Relaxed structures from a DFT study of an O vacancy near the interface of Al2O3 on 4H-SiC(0001)

They can include metastable forms and reference structures, such as a clean host or a free molecule. Learned potentials proposed many of the starting structures, and made any amorphous part.

A periodic cell (Al50C75H4O80Si75, charge -1, net moment 1 μB), relaxed in r2SCAN:
284
Lattice="11.0974 0 0 -0.4268 11.0892 0 0.2194 0.2714 24.2736" pbc="T T T"
C 8.182 0.824 0.149
C 10.305 3.093 0.223
C 7.287 3.757 0.209
C 4.286 4.451 0.171
C 6.444 6.698 0.211
C 0.422 8.213 0.193
C 5.579 9.695 0.239
C 0.049 0.094 0.293
C 5.169 1.54 0.327
C 2.217 2.343 0.338
C 3.442 7.522 0.294
C 8.656 8.922 0.269
C 2.581 10.477 0.275
C 1.273 5.243 0.358
C 9.44 5.991 0.417
Si 6.483 0.308 0.833
Si 8.589 2.548 0.797
Si 4.736 6.192 0.774
Si 1.696 7.025 0.845
Si 6.868 8.422 0.795
Si 0.457 1.855 0.854
Si 5.592 3.294 0.855
Si 2.638 4.062 0.95
Si 7.694 5.478 0.852
Si 3.918 9.228 0.91
Si 0.865 9.899 0.872
Si 8.991 10.694 0.861
Si 3.48 1.084 0.97
Si 10.69 4.755 1.045
Si 9.899 7.708 0.98
C 6.465 0.323 2.749
C 8.588 2.541 2.733
C 4.727 6.235 2.72
C 6.894 8.456 2.726
C 3.464 1.067 2.821
C 0.483 1.814 2.762
C 5.592 3.282 2.763
C 2.606 4.036 2.821
C 7.715 5.489 2.768
C 1.743 6.978 2.765
C 9.872 7.716 2.84
C 3.881 9.216 2.786
C 0.905 9.932 2.771
C 9.013 10.678 2.761
C 10.705 4.754 2.878
Si 1.746 0.568 3.406
Si 9.861 1.319 3.385
Si 6.883 2.049 3.377
Si 3.898 2.803 3.424
Si 0.904 3.523 3.442
Si 8.981 4.256 3.422
Si 6.01 5.011 3.387
Si 3.037 5.765 3.404
Si 8.147 7.215 3.399
Si 5.176 7.957 3.361
Si 2.178 8.7 3.406
Si 10.29 9.45 3.413
Si 7.306 10.176 3.384
Si 4.336 10.925 3.414
Si 0.053 6.489 3.451
C 1.751 0.564 5.301
C 9.863 1.313 5.293
C 6.875 2.044 5.287
C 3.892 2.788 5.314
C 0.904 3.519 5.327
C 8.997 4.259 5.316
C 6.014 5.008 5.292
C 3.035 5.75 5.306
C 0.051 6.482 5.333
C 8.15 7.219 5.3
C 5.169 7.959 5.276
C 2.181 8.695 5.305
C 10.291 9.447 5.305
C 7.303 10.173 5.287
C 4.319 10.918 5.304
Si 6.453 0.316 5.916
Si 3.461 1.058 5.922
Si 0.473 1.793 5.931
Si 8.574 2.536 5.927
Si 5.604 3.283 5.92
Si 2.612 4.022 5.934
Si 10.713 4.752 5.939
Si 7.721 5.497 5.926
Si 4.743 6.239 5.923
Si 1.758 6.972 5.943
Si 9.859 7.718 5.926
Si 6.872 8.451 5.919
Si 3.892 9.188 5.922
Si 0.902 9.927 5.928
Si 9.007 10.675 5.918
C 6.444 0.309 7.804
C 3.461 1.055 7.808
C 0.477 1.787 7.819
C 8.57 2.531 7.82
C 5.606 3.282 7.811
C 2.612 4.014 7.824
C 10.714 4.746 7.826
C 7.731 5.498 7.812
C 4.744 6.235 7.818
C 1.756 6.96 7.831
C 9.861 7.716 7.807
C 6.868 8.447 7.811
C 3.887 9.186 7.82
C 0.905 9.915 7.815
C 9.005 10.671 7.806
Si 8.139 0.8 8.441
Si 5.173 1.552 8.426
Si 2.189 2.287 8.445
Si 10.282 3.013 8.44
Si 4.323 4.508 8.446
Si 9.435 5.996 8.449
Si 8.574 8.942 8.442
Si 10.721 11.143 8.437
Si 7.307 3.788 8.461
Si 1.325 5.234 8.463
Si 6.454 6.721 8.46
Si 3.462 7.461 8.458
Si 0.47 8.188 8.452
Si 5.595 9.675 8.463
Si 2.607 10.422 8.451
C 8.12 0.789 10.337
C 5.172 1.559 10.298
C 10.269 2.995 10.323
C 4.323 4.497 10.345
C 9.45 6.007 10.323
C 6.459 6.713 10.348
C 0.477 8.17 10.346
C 8.57 8.944 10.322
C 10.726 11.124 10.323
C 2.195 2.287 10.355
C 7.315 3.803 10.382
C 1.322 5.212 10.373
C 3.452 7.453 10.358
C 5.586 9.668 10.372
C 2.606 10.428 10.355
Si 0.474 1.769 10.907
Si 8.553 2.509 10.903
Si 5.613 3.272 10.937
Si 8.996 10.66 10.914
Si 6.405 0.309 10.981
Si 3.483 1.067 10.954
Si 2.619 4.008 10.953
Si 10.681 4.733 10.956
Si 7.777 5.549 11.043
Si 4.758 6.229 10.955
Si 1.747 6.928 10.971
Si 9.853 7.727 10.966
Si 6.871 8.432 11.007
Si 3.877 9.176 10.963
Si 0.905 9.887 10.957
H 0.509 1.722 12.381
H 4.724 6.201 12.447
O 10.557 4.665 12.541
O 9.074 10.728 12.55
O 6.194 0.386 12.618
O 3.621 1.145 12.628
O 8.435 2.437 12.563
O 5.591 3.181 12.61
O 2.765 4.009 12.635
O 1.825 6.878 12.633
O 9.745 7.892 12.621
O 6.91 8.297 12.607
O 3.772 9.27 12.612
O 0.891 9.68 12.601
O 7.98 5.714 12.673
Al 4.258 10.84 13.495
Al 3.985 2.867 13.573
Al 8.102 7.42 13.57
Al 6.896 2.311 13.734
Al 9.349 4.075 13.68
Al 2.004 8.48 13.685
Al 10.167 9.417 13.707
Al 9.572 1.024 13.767
Al 2.554 5.406 13.94
O 10.332 2.6 14.137
O 10.49 11.104 14.42
O 7.965 0.996 14.602
O 5.102 1.872 14.625
O 7.725 3.735 14.584
O 8.697 8.887 14.63
O 2.717 10.128 14.598
O 3.925 4.36 14.738
O 2.882 7.067 14.726
O 0.473 8.745 14.779
O 2.048 1.679 14.852
Al 1.106 11.048 14.885
O 1.258 4.544 14.953
Al 0.714 2.792 15.056
O 9.75 5.179 15.089
O 5.178 10.388 15.109
O 7.626 6.793 15.247
Al 7.91 5.098 15.742
Al 6.688 11.134 15.77
Al 0.135 5.479 15.986
Al 3.84 9.574 16.054
Al 8.16 8.35 16.245
Al 4.73 1.362 16.266
Al 4.431 4.37 16.428
Al 2.836 7.138 16.489
O 10.992 2.369 16.628
O 0.973 6.877 16.617
Al 0.38 8.608 16.616
O 0.607 10.663 16.628
O 6.228 4.347 16.724
O 4.528 7.963 16.816
O 2.316 8.859 16.845
O 6.402 1.349 16.859
O 7.377 9.982 16.896
O 3.489 11.077 17.002
O 4.033 2.753 17.143
O 9.721 8.471 17.151
O 3.233 5.504 17.262
O 8.831 5.005 17.354
Al 0.262 0.937 17.591
O 0.335 4.696 17.636
Al 6.869 2.903 17.661
Al 10.045 3.539 17.741
O 7.274 7.415 17.723
Al 1.949 10.419 17.86
O 8.55 2.57 18.052
Al 5.599 7.717 18.219
O 1.885 1.067 18.382
Al 1.87 5.148 18.431
Al 8.511 6.36 18.433
O 9.686 11.209 18.548
Al 3.299 2.099 18.622
O 0.594 8.996 18.645
Al 7.14 10.27 18.679
O 5.565 9.43 18.882
Al 9.906 8.964 18.983
O 10.66 2.591 19.202
O 2.366 3.539 19.226
O 6.127 3.348 19.267
O 4.626 1.115 19.433
Al 9.167 1.429 19.388
O 5.281 6.365 19.448
O 9.732 7.14 19.419
O 2.719 9.944 19.351
O 7.388 0.775 19.521
O 8.22 9.296 19.625
O 1.688 6.425 19.691
Al 4.336 10.411 19.679
Al 1.844 8.359 19.843
O 7.962 5.454 19.851
Al 6.307 4.981 19.964
Al 0.997 2.83 20.151
Al 5.958 1.969 20.431
O 3.493 8.096 20.607
O 1.534 1.348 21.043
Al 9.301 6.277 20.979
O 10.235 9.658 20.998
Al 4.457 6.78 21.128
O 9.684 1.195 21.183
O 0.594 4.172 21.193
Al 1.478 5.772 21.44
Al 8.487 9.204 21.439
O 4.575 10.319 21.442
Al 11.179 0.247 21.478
O 1.433 8.974 21.535
O 4.456 2.44 21.559
O 3.341 5.401 21.581
O 6.03 4.628 21.713
O 10.933 6.825 21.73
O 8.136 7.422 21.678
O 7.25 2.293 21.769
O 9.14 4.698 22.035
Al 3.1 9.29 22.033
O 7.349 10.507 21.957
Al 3.016 1.438 22.125
Al 8.355 1.024 22.405
Al 7.527 3.953 22.503
Al 4.238 4.099 22.493
Al 6.563 7.259 22.516
Al -0.022 8.513 22.495
Al 5.863 9.751 22.551
Al 10.756 4.245 22.736
O 2.766 10.932 23.019
O 0.351 0.324 23.14
O 3.653 8.035 23.128
O 9.335 9.111 23.13
O 2.676 2.82 23.157
O 1.155 5.287 23.219
H 5.379 1.791 23.506
H 9.715 6.327 23.604

A periodic cell (Al50C75H4O80Si75), relaxed in r2SCAN:
284
Lattice="11.0974 0 0 -0.4268 11.0892 0 0.2194 0.2714 24.2736" pbc="T T T"
C 8.167 0.809 0.144
C 10.297 3.06 0.249
C 7.293 3.751 0.219
C 4.263 4.43 0.196
C 6.445 6.657 0.204
C 0.427 8.198 0.202
C 5.58 9.65 0.211
C 0.046 0.081 0.314
C 5.164 1.519 0.335
C 3.439 7.504 0.319
C 8.658 8.908 0.272
C 2.595 10.467 0.312
C 2.198 2.318 0.39
C 1.26 5.217 0.372
C 9.438 5.978 0.423
Si 6.474 0.268 0.823
Si 8.577 2.523 0.811
Si 4.733 6.181 0.79
Si 6.864 8.394 0.793
Si 0.442 1.828 0.903
Si 5.595 3.271 0.857
Si 7.695 5.464 0.882
Si 1.696 7.005 0.858
Si 3.931 9.204 0.931
Si 0.87 9.888 0.887
Si 8.982 10.679 0.863
Si 3.485 1.065 1.004
Si 2.617 4.043 1.002
Si 9.898 7.693 0.988
Si 10.676 4.735 1.056
C 6.461 0.299 2.745
C 8.583 2.523 2.741
C 4.728 6.216 2.728
C 6.896 8.433 2.723
C 3.464 1.056 2.844
C 0.48 1.799 2.792
C 5.592 3.267 2.764
C 7.718 5.473 2.785
C 1.741 6.96 2.772
C 9.873 7.702 2.844
C 3.886 9.2 2.801
C 0.907 9.918 2.781
C 9.012 10.664 2.763
C 2.602 4.021 2.85
C 10.702 4.737 2.887
Si 1.747 0.552 3.426
Si 9.854 1.3 3.401
Si 6.88 2.027 3.381
Si 3.902 2.788 3.443
Si 8.979 4.237 3.435
Si 6.011 4.994 3.398
Si 3.037 5.754 3.42
Si 8.149 7.2 3.409
Si 5.179 7.94 3.372
Si 2.18 8.684 3.416
Si 10.29 9.436 3.42
Si 7.305 10.157 3.384
Si 4.338 10.908 3.428
Si 0.897 3.509 3.466
Si 0.051 6.474 3.461
C 1.752 0.551 5.314
C 9.861 1.298 5.302
C 6.874 2.028 5.289
C 3.894 2.777 5.325
C 0.903 3.507 5.341
C 8.998 4.244 5.324
C 6.015 4.993 5.298
C 3.037 5.739 5.315
C 0.051 6.469 5.339
C 8.152 7.207 5.305
C 5.172 7.944 5.283
C 2.182 8.682 5.311
C 10.293 9.435 5.309
C 7.303 10.158 5.288
C 4.321 10.904 5.313
Si 6.455 0.301 5.922
Si 3.463 1.046 5.932
Si 0.473 1.78 5.941
Si 8.573 2.521 5.933
Si 5.606 3.268 5.927
Si 2.613 4.01 5.943
Si 10.712 4.74 5.948
Si 7.722 5.485 5.931
Si 4.746 6.226 5.931
Si 1.758 6.961 5.949
Si 9.86 7.707 5.931
Si 6.873 8.437 5.925
Si 3.894 9.175 5.928
Si 0.903 9.913 5.935
Si 9.006 10.66 5.923
C 6.446 0.296 7.808
C 3.463 1.045 7.815
C 0.479 1.777 7.824
C 8.572 2.52 7.822
C 5.61 3.27 7.815
C 2.615 4.003 7.828
C 10.716 4.737 7.831
C 7.734 5.489 7.814
C 4.747 6.225 7.822
C 1.759 6.951 7.833
C 9.863 7.708 7.81
C 6.87 8.436 7.816
C 3.889 9.175 7.825
C 0.908 9.905 7.821
C 9.006 10.659 7.809
Si 8.14 0.789 8.442
Si 5.176 1.54 8.429
Si 2.191 2.276 8.449
Si 10.283 3.003 8.442
Si 4.326 4.498 8.445
Si 9.438 5.988 8.448
Si 8.576 8.932 8.444
Si 10.722 11.133 8.438
Si 7.312 3.779 8.459
Si 1.329 5.225 8.46
Si 6.458 6.71 8.464
Si 3.465 7.45 8.46
Si 0.473 8.179 8.454
Si 5.596 9.662 8.466
Si 2.611 10.413 8.455
C 8.119 0.782 10.339
C 5.177 1.551 10.302
C 10.272 2.988 10.325
C 4.327 4.489 10.341
C 9.456 6.002 10.321
C 0.483 8.165 10.349
C 8.572 8.937 10.323
C 10.726 11.118 10.322
C 2.198 2.279 10.36
C 7.323 3.798 10.374
C 1.329 5.206 10.364
C 6.465 6.702 10.355
C 3.456 7.443 10.36
C 5.586 9.654 10.376
C 2.611 10.424 10.362
Si 0.475 1.762 10.908
Si 8.554 2.503 10.897
Si 5.622 3.268 10.921
Si 2.623 4.003 10.945
Si 10.693 4.73 10.945
Si 0.906 9.886 10.95
Si 8.996 10.655 10.909
Si 6.406 0.296 10.982
Si 3.488 1.066 10.959
Si 7.788 5.539 11.039
Si 4.761 6.219 10.956
Si 1.75 6.919 10.964
Si 9.858 7.722 10.962
Si 6.874 8.422 11.009
Si 3.877 9.164 10.962
H 0.507 1.711 12.383
H 4.723 6.189 12.448
O 10.594 4.678 12.53
O 9.072 10.734 12.546
O 6.184 0.351 12.617
O 3.634 1.155 12.641
O 8.431 2.442 12.559
O 5.612 3.198 12.592
O 2.769 4.013 12.627
O 1.832 6.87 12.631
O 9.751 7.897 12.618
O 6.916 8.283 12.61
O 3.751 9.254 12.619
O 0.889 9.694 12.597
O 8.016 5.691 12.676
Al 4.018 2.906 13.547
Al 4.25 10.833 13.472
Al 9.343 4.127 13.64
Al 8.125 7.426 13.562
Al 9.566 1.059 13.742
Al 6.906 2.36 13.745
Al 2.013 8.49 13.661
Al 10.167 9.448 13.675
Al 2.551 5.429 13.913
O 10.32 2.639 14.118
O 10.484 11.134 14.403
O 7.968 1.03 14.603
O 5.151 1.962 14.628
O 7.735 3.77 14.584
O 8.714 8.911 14.62
O 2.714 10.147 14.602
O 3.943 4.397 14.705
O 2.87 7.09 14.725
O 0.472 8.762 14.755
O 2.036 1.691 14.873
O 1.265 4.56 14.95
Al 1.094 11.069 14.862
Al 0.7 2.807 15.035
O 9.751 5.247 15.033
O 5.152 10.48 15.142
O 7.624 6.827 15.245
Al 7.936 5.133 15.721
Al 6.702 11.181 15.779
Al 0.125 5.505 15.948
Al 3.816 9.618 16.052
Al 4.767 1.372 16.227
Al 8.168 8.389 16.22
Al 4.47 4.376 16.378
Al 2.815 7.157 16.48
O 10.942 2.364 16.602
O 0.955 6.899 16.617
Al 0.367 8.632 16.563
O 0.574 10.664 16.611
O 6.247 4.38 16.743
O 4.515 8.006 16.797
O 6.417 1.384 16.895
O 2.299 8.887 16.86
O 7.378 10.007 16.892
O 3.47 11.136 17.009
O 4.067 2.765 17.12
O 3.259 5.498 17.214
O 9.724 8.486 17.158
O 8.893 5.05 17.308
Al 0.214 0.938 17.573
O 0.346 4.673 17.589
Al 6.846 2.955 17.712
Al 10.035 3.543 17.72
O 7.297 7.441 17.712
Al 1.933 10.456 17.826
O 8.527 2.636 18.116
Al 5.635 7.802 18.148
Al 1.913 4.981 18.307
O 1.845 1.071 18.361
Al 8.622 6.442 18.36
O 9.625 11.203 18.537
Al 3.314 2.042 18.552
O 0.584 9.118 18.695
Al 7.157 10.319 18.681
O 5.562 9.482 18.855
Al 9.884 9.05 18.994
O 10.68 2.56 19.169
O 2.397 3.458 19.181
O 2.762 10.078 19.334
Al 9.157 1.459 19.414
O 6.131 3.484 19.36
O 5.209 6.397 19.369
O 9.828 7.198 19.393
O 4.652 1.191 19.477
O 7.379 0.815 19.551
O 8.183 9.284 19.626
O 1.99 6.135 19.659
Al 4.388 10.492 19.695
O 8.066 5.528 19.762
Al 6.41 5.146 19.977
Al 1.752 8.765 19.965
Al 1.024 2.767 20.113
Al 3.684 6.455 20.314
Al 5.941 2.079 20.479
O 3.259 8.069 20.648
Al 9.403 6.298 20.927
O 1.551 1.319 21.042
O 10.201 9.674 20.978
O 9.67 1.21 21.206
O 0.608 4.091 21.191
Al 8.46 9.195 21.448
O 4.57 10.239 21.432
Al 11.172 0.242 21.515
Al 1.428 5.689 21.471
O 4.451 2.525 21.627
O 3.303 5.299 21.591
O 0.015 6.902 21.629
O 1.405 9.311 21.63
O 8.26 7.39 21.7
O 7.238 2.428 21.779
O 6.365 5.229 21.779
O 9.242 4.729 22.014
O 7.315 10.499 21.964
Al 3.127 9.307 22.129
Al 3.002 1.419 22.153
Al 8.294 1.04 22.402
Al 7.604 4.083 22.526
Al 6.664 7.075 22.477
Al -0.003 8.563 22.53
Al 5.875 9.562 22.507
Al 3.977 4.029 22.65
Al 10.782 4.125 22.751
O 9.355 9.147 23.129
O 2.852 10.969 23.069
O 0.404 0.39 23.163
O 2.61 2.804 23.186
O 1.14 5.227 23.227
O 3.651 8.022 23.161
H 5.365 1.767 23.515
H 9.701 6.296 23.609

A periodic cell (Al50C75H4O80Si75, charge +1, net moment 1 μB), relaxed in r2SCAN:
284
Lattice="11.0974 0 0 -0.4268 11.0892 0 0.2194 0.2714 24.2736" pbc="T T T"
C 8.169 0.81 0.142
C 10.298 3.065 0.243
C 7.291 3.755 0.218
C 4.262 4.435 0.186
C 6.439 6.675 0.211
C 0.431 8.204 0.195
C 0.05 0.081 0.309
C 5.166 1.523 0.334
C 3.471 7.516 0.297
C 8.662 8.906 0.269
C 5.588 9.661 0.254
C 2.598 10.468 0.298
C 2.197 2.321 0.387
C 1.263 5.224 0.364
C 9.441 5.982 0.419
Si 6.483 0.291 0.846
Si 8.582 2.527 0.815
Si 4.726 6.178 0.808
Si 1.707 7.013 0.834
Si 6.879 8.406 0.818
Si 0.443 1.83 0.899
Si 5.592 3.274 0.862
Si 7.708 5.46 0.887
Si 3.924 9.213 0.949
Si 0.873 9.893 0.887
Si 8.989 10.681 0.864
Si 3.484 1.068 1
Si 2.615 4.045 1.002
Si 9.906 7.696 0.991
Si 10.682 4.74 1.057
C 8.586 2.527 2.738
C 4.733 6.218 2.729
C 6.9 8.436 2.729
C 6.465 0.306 2.752
C 3.466 1.058 2.838
C 0.481 1.801 2.786
C 5.593 3.271 2.762
C 2.604 4.024 2.846
C 7.719 5.479 2.779
C 1.754 6.966 2.753
C 9.879 7.705 2.841
C 3.888 9.205 2.805
C 0.912 9.921 2.777
C 9.014 10.665 2.759
C 10.707 4.741 2.882
Si 1.749 0.556 3.427
Si 9.858 1.303 3.403
Si 6.883 2.034 3.388
Si 3.903 2.791 3.444
Si 8.985 4.241 3.436
Si 6.014 4.995 3.403
Si 3.04 5.756 3.421
Si 8.156 7.203 3.415
Si 5.182 7.944 3.38
Si 2.182 8.688 3.419
Si 10.295 9.44 3.422
Si 7.31 10.162 3.393
Si 4.339 10.914 3.434
Si 0.899 3.511 3.466
Si 0.06 6.479 3.456
C 1.755 0.554 5.312
C 9.864 1.301 5.3
C 6.877 2.032 5.29
C 3.896 2.779 5.323
C 0.906 3.51 5.338
C 9.001 4.248 5.32
C 6.019 4.996 5.297
C 3.04 5.742 5.312
C 0.058 6.473 5.332
C 8.156 7.21 5.305
C 5.175 7.947 5.283
C 2.185 8.685 5.309
C 10.296 9.439 5.307
C 7.306 10.161 5.289
C 4.323 10.908 5.314
Si 6.457 0.305 5.926
Si 3.465 1.049 5.935
Si 0.475 1.783 5.942
Si 8.576 2.525 5.935
Si 5.608 3.272 5.931
Si 2.615 4.013 5.944
Si 10.716 4.744 5.948
Si 7.726 5.488 5.934
Si 4.748 6.229 5.934
Si 9.866 7.71 5.932
Si 6.877 8.44 5.93
Si 3.896 9.178 5.932
Si 0.906 9.917 5.938
Si 9.01 10.664 5.926
Si 1.762 6.964 5.951
C 6.448 0.299 7.809
C 3.465 1.048 7.815
C 0.481 1.78 7.824
C 8.574 2.523 7.822
C 5.612 3.273 7.815
C 2.617 4.006 7.827
C 10.718 4.74 7.828
C 7.736 5.492 7.814
C 4.75 6.228 7.822
C 1.761 6.954 7.833
C 9.867 7.71 7.809
C 6.873 8.439 7.817
C 3.891 9.178 7.826
C 0.911 9.909 7.82
C 9.008 10.663 7.81
Si 8.143 0.793 8.445
Si 5.178 1.543 8.432
Si 10.286 3.007 8.443
Si 4.328 4.501 8.447
Si 9.441 5.99 8.45
Si 8.579 8.935 8.445
Si 10.725 11.137 8.439
Si 2.193 2.279 8.451
Si 7.315 3.782 8.46
Si 1.331 5.228 8.461
Si 6.46 6.712 8.466
Si 3.467 7.453 8.461
Si 0.476 8.182 8.455
Si 5.599 9.666 8.469
Si 2.613 10.417 8.457
C 8.121 0.785 10.341
C 5.178 1.554 10.303
C 10.274 2.991 10.325
C 4.329 4.492 10.341
C 9.458 6.004 10.322
C 8.574 8.94 10.324
C 10.728 11.122 10.322
C 2.199 2.282 10.36
C 7.325 3.8 10.374
C 1.33 5.208 10.364
C 6.467 6.705 10.356
C 3.458 7.446 10.36
C 0.485 8.168 10.35
C 5.587 9.658 10.379
C 2.612 10.427 10.363
Si 0.477 1.765 10.909
Si 8.557 2.507 10.897
Si 5.624 3.272 10.92
Si 2.624 4.005 10.944
Si 10.694 4.732 10.947
Si 8.999 10.658 10.909
Si 6.408 0.3 10.984
Si 3.489 1.069 10.96
Si 7.789 5.541 11.04
Si 4.763 6.221 10.957
Si 1.752 6.921 10.963
Si 9.86 7.724 10.962
Si 6.876 8.425 11.009
Si 3.878 9.166 10.963
Si 0.908 9.889 10.951
H 0.508 1.714 12.384
H 4.724 6.191 12.45
O 10.594 4.677 12.533
O 9.077 10.735 12.547
O 6.186 0.358 12.621
O 3.634 1.157 12.643
O 8.434 2.449 12.561
O 5.614 3.201 12.593
O 2.77 4.015 12.626
O 1.833 6.87 12.63
O 9.751 7.897 12.618
O 6.916 8.286 12.611
O 3.748 9.256 12.621
O 0.889 9.7 12.601
O 8.016 5.69 12.678
Al 4.023 2.911 13.543
Al 4.25 10.837 13.468
Al 9.339 4.121 13.636
Al 8.125 7.426 13.559
Al 9.567 1.058 13.744
Al 6.904 2.357 13.741
Al 2.016 8.489 13.654
Al 10.167 9.447 13.67
Al 2.55 5.429 13.906
O 10.319 2.637 14.126
O 10.48 11.13 14.414
O 7.968 1.03 14.604
O 5.149 1.966 14.632
O 7.73 3.767 14.589
O 8.714 8.911 14.618
O 2.713 10.144 14.609
O 3.937 4.399 14.708
O 2.87 7.089 14.723
O 0.474 8.754 14.752
O 2.034 1.682 14.89
Al 1.093 11.061 14.856
Al 0.701 2.803 15.036
O 1.266 4.556 14.952
O 9.744 5.244 15.037
O 5.144 10.486 15.146
O 7.622 6.83 15.25
Al 7.933 5.134 15.713
Al 6.699 11.18 15.774
Al 0.122 5.503 15.937
Al 3.811 9.616 16.05
Al 4.757 1.361 16.223
Al 8.168 8.388 16.212
Al 4.46 4.37 16.378
Al 2.818 7.153 16.474
O 10.942 2.363 16.611
O 0.958 6.89 16.623
Al 0.372 8.624 16.553
O 0.579 10.649 16.613
O 6.233 4.382 16.751
O 4.516 8.001 16.792
O 6.406 1.373 16.9
O 2.302 8.878 16.872
O 7.377 10.006 16.891
O 3.472 11.124 17.03
O 4.06 2.759 17.121
O 3.256 5.501 17.231
O 9.726 8.48 17.155
O 8.87 5.039 17.314
Al 0.216 0.924 17.552
O 0.32 4.678 17.588
Al 6.838 2.949 17.692
Al 10.019 3.537 17.715
O 7.299 7.447 17.722
Al 1.93 10.447 17.837
O 8.514 2.617 18.104
Al 5.634 7.794 18.135
Al 1.884 4.998 18.294
O 1.834 1.069 18.368
Al 8.621 6.441 18.353
Al 3.298 2.048 18.549
O 9.635 11.201 18.538
O 0.587 9.102 18.698
Al 7.15 10.317 18.671
O 5.567 9.467 18.861
Al 9.888 9.059 18.967
O 10.648 2.575 19.188
O 2.379 3.475 19.176
Al 9.149 1.455 19.403
O 6.134 3.471 19.359
O 5.219 6.383 19.377
O 9.799 7.219 19.408
O 2.752 10.069 19.359
O 4.634 1.185 19.483
O 7.366 0.804 19.566
O 8.199 9.319 19.633
O 1.95 6.172 19.657
Al 4.385 10.488 19.671
O 8.063 5.53 19.768
Al 1.776 8.7 19.936
Al 6.412 5.127 19.956
Al 1.008 2.778 20.104
Al 3.669 6.423 20.279
Al 5.935 2.063 20.465
O 3.329 8.054 20.616
Al 9.357 6.316 20.929
O 1.536 1.329 21.041
O 10.231 9.683 20.996
O 9.644 1.186 21.207
O 0.585 4.098 21.188
Al 8.499 9.223 21.433
O 4.599 10.214 21.418
Al 11.165 0.264 21.51
Al 1.394 5.692 21.464
O 4.445 2.521 21.625
O 3.284 5.292 21.573
O 1.436 9.192 21.622
O -0.053 6.884 21.651
O 8.136 7.434 21.655
O 7.225 2.401 21.785
O 6.369 5.212 21.781
O 9.211 4.746 22.024
O 7.3 10.448 21.993
Al 2.993 1.416 22.145
Al 3.143 9.277 22.093
Al 8.286 1.023 22.407
Al 7.607 4.036 22.532
Al 6.693 6.91 22.534
Al -0.005 8.561 22.531
Al 3.952 4.021 22.645
Al 5.822 9.688 22.6
Al 10.766 4.144 22.751
O 2.86 10.947 23.042
O 3.831 8.067 23.139
O 9.343 9.107 23.122
O 0.411 0.348 23.157
O 2.601 2.798 23.181
O 1.141 5.234 23.219
H 5.373 1.774 23.514
H 9.719 6.301 23.606
